Relaxed point defects in Y4Si3 (I-43d)

Each is one defect in a periodic cell, named by the atoms that it adds and removes. Nearby atoms may have rearranged, and its site needn't be the most stable one. Unless it was free, the lattice is the bulk crystal's, which may come from another functional.

Rh in place of one Si atom (RhSi23Y32), relaxed in r2SCAN:
56
Lattice="-8.7946 -8.7946 0 -8.7946 0 8.7946 17.5892 17.5892 -17.5892" pbc="T T T"
Y 9.325 9.378 -17.001
Y 14.812 15.97 -15.975
Si 8.788 10.991 -14.296
Si 6.568 7.695 -13.188
Si 10.996 14.279 -13.181
Y 4.967 4.981 -12.619
Y 3.804 8.237 -12.587
Y 7.165 10.419 -11.564
Y 10.417 11.57 -11.582
Si 7.695 13.192 -10.993
Y 1.622 6.02 -10.404
Si 4.406 6.603 -9.871
Y 4.974 12.603 -9.371
Y 3.787 9.349 -9.264
Si 2.202 3.31 -8.806
Si 6.602 9.889 -8.792
Y 0.579 0.584 -8.216
Y -0.569 3.827 -8.221
Si -0.006 6.598 -7.69
Y 2.809 6.126 -7.151
Y 6.066 7.184 -7.179
Rh 3.298 8.795 -6.596
Si 5.514 13.187 -6.596
Y -2.729 1.611 -6.013
Y 2.792 2.803 -6.038
Y 2.809 11.463 -6.041
Si 0.028 2.203 -5.496
Y -0.585 4.968 -4.98
Y 0.53 8.212 -4.985
Si -2.192 -1.095 -4.4
Si 2.19 5.519 -4.404
Y 3.787 8.24 -3.928
Y -3.821 -3.808 -3.821
Si -4.388 2.192 -3.321
Y -1.614 1.616 -2.77
Y 1.629 2.771 -2.783
Si -1.099 4.397 -2.199
Si 1.082 8.795 -2.203
Y -7.166 -2.771 -1.615
Y -1.629 -1.625 -1.628
Y -1.614 7.178 -1.628
Si -4.4 -2.21 -1.111
Y -4.99 0.558 -0.605
Y -3.827 3.813 -0.573
Si -6.605 -5.519 0.007
Si -2.227 1.1 -0.004
Y -0.585 3.826 0.582
Si -8.767 -2.203 1.099
Y -6.003 -2.803 1.641
Si -5.497 0 2.199
Si -3.281 4.402 2.199
Y -11.572 -7.175 2.783
Y -9.364 -3.827 3.823
Y -8.216 -0.584 3.818
Si -13.195 -6.585 5.509
Si -7.712 0 6.6
